Relaxed crystal structures

TiTaO4 (I41md), relaxed in r2SCAN+U:
{"group": "I4_1md", "cell": {"a": 6.655, "c": 6.193}, "sites": [["Ti", "4a", 0, 0, 0], ["Ta", "4a", 0, 0, 0.5112], ["O", "8b", 0, 0.2983, 0.9868], ["O", "8b", 0, 0.302, 0.5126]]}

TiNbO4 (Pnc2), relaxed in r2SCAN+U:
{"group": "Pnc2", "cell": {"a": 5.098, "b": 4.732, "c": 5.623}, "sites": [["Ti", "2a", 0, 0, 0.168], ["Nb", "2b", 0.5, 0, 0.8222], ["O", "4c", 0.1806, 0.2807, 0.3914], ["O", "4c", 0.3396, 0.7296, 0.6248]]}

TiNbO4 (Pc), relaxed in r2SCAN+U:
{"group": "Pc", "cell": {"a": 5.092, "b": 4.719, "c": 5.652, "beta": 88.72}, "sites": [["Ti", "2a", 0.015, 0.7449, 0.16], ["Nb", "2a", 0.5178, 0.7524, 0.8122], ["O", "2a", 0.1998, 0.0356, 0.3901], ["O", "2a", 0.8396, 0.4725, 0.3777], ["O", "2a", 0.3605, 0.4807, 0.6188], ["O", "2a", 0.6823, 0.016, 0.6081]]}

TiNbO4 (P21), relaxed in r2SCAN+U:
{"group": "P2_1", "cell": {"a": 4.981, "b": 4.987, "c": 5.173, "beta": 101.22}, "sites": [["Ti", "2a", 0.2775, 0.045, 0.9557], ["Nb", "2a", 0.7189, 0.9437, 0.5455], ["O", "2a", 0.0772, 0.3292, 0.1088], ["O", "2a", 0.9402, 0.6775, 0.4024], ["O", "2a", 0.4438, 0.7527, 0.2398], ["O", "2a", 0.5627, 0.2414, 0.2798]]}

TiNbO4 (Pc), relaxed in r2SCAN+U:
{"group": "Pc", "cell": {"a": 6.134, "b": 4.727, "c": 5.665, "beta": 123.35}, "sites": [["Ti", "2a", 0.243, 0.7476, 0.018], ["Nb", "2a", 0.7424, 0.7545, 0.9911], ["O", "2a", 0.0797, 0.9489, 0.2189], ["O", "2a", 0.8855, 0.5379, 0.8206], ["O", "2a", 0.4052, 0.4475, 0.3161], ["O", "2a", 0.5977, 0.0461, 0.7039]]}

TiTaO4 (Pc), relaxed in r2SCAN+U:
{"group": "Pc", "cell": {"a": 4.717, "b": 5.646, "c": 5.087, "beta": 89.74}, "sites": [["Ti", "2a", 0.5, 0.6607, 0.25], ["Ta", "2a", 0.0015, 0.1753, 0.2463], ["O", "2a", 0.2272, 0.8814, 0.4171], ["O", "2a", 0.7868, 0.8904, 0.0693], ["O", "2a", 0.272, 0.3749, 0.4062], ["O", "2a", 0.7395, 0.389, 0.0936]]}

TiNbO4 (P21212), relaxed in r2SCAN+U:
{"group": "P2_12_12", "cell": {"a": 5.075, "b": 4.66, "c": 5.722}, "sites": [["Ti", "2a", 0, 0, 0.9123], ["Nb", "2b", 0, 0.5, 0.3973], ["O", "4c", 0.1725, 0.2793, 0.1439], ["O", "4c", 0.3272, 0.7361, 0.3718]]}

TiNbO4 (C2/c), relaxed in r2SCAN+U:
{"group": "I2/c", "cell": {"a": 4.986, "b": 10.294, "c": 4.929, "beta": 92.55}, "sites": [["Ti", "4e", 0, 0.627, 0.25], ["Nb", "4e", 0, 0.117, 0.25], ["O", "8f", 0.26, 0.028, 0.0468], ["O", "8f", 0.1774, 0.2204, 0.5132]]}

TiNbO4 (P-1), relaxed in r2SCAN+U:
{"group": "P-1", "cell": {"a": 4.727, "b": 5.081, "c": 5.64, "alpha": 90.31, "beta": 91.2, "gamma": 90.63}, "sites": [["Ti", "2i", 0.0055, 0.2542, 0.1649], ["Nb", "2i", 0.4935, 0.2462, 0.6805], ["O", "2i", 0.2279, 0.9047, 0.1162], ["O", "2i", 0.2383, 0.4124, 0.8802], ["O", "2i", 0.2772, 0.4228, 0.3839], ["O", "2i", 0.2807, 0.926, 0.6138]]}

TiTaO4 (Pc), relaxed in r2SCAN+U:
{"group": "Pc", "cell": {"a": 4.989, "b": 4.988, "c": 5.155, "beta": 100.74}, "sites": [["Ti", "2a", 0.279, 0.797, 0.207], ["Ta", "2a", 0.724, 0.7072, 0.7974], ["O", "2a", 0.0652, 0.0929, 0.3547], ["O", "2a", 0.9251, 0.419, 0.6679], ["O", "2a", 0.4563, 0.5072, 0.4827], ["O", "2a", 0.5715, 0.9886, 0.5262]]}

Ti2TaNbO8 (P1), relaxed in r2SCAN+U:
{"group": "P1", "cell": {"a": 4.722, "b": 5.647, "c": 5.077, "alpha": 90.17, "beta": 89.5, "gamma": 90.32}, "sites": [["Ti", "1a", 0.5, 0.663, 0.25], ["Ti", "1a", 0.5002, 0.3377, 0.7471], ["Nb", "1a", -0.002, 0.1792, 0.2451], ["Ta", "1a", 0.0053, 0.8231, 0.7457], ["O", "1a", 0.2299, 0.8787, 0.4171], ["O", "1a", 0.2279, 0.1165, 0.9146], ["O", "1a", 0.7874, 0.8877, 0.0687], ["O", "1a", 0.7879, 0.1071, 0.5683], ["O", "1a", 0.274, 0.3724, 0.4054], ["O", "1a", 0.2726, 0.6225, 0.9055], ["O", "1a", 0.739, 0.3875, 0.0896], ["O", "1a", 0.7415, 0.6089, 0.5912]]}
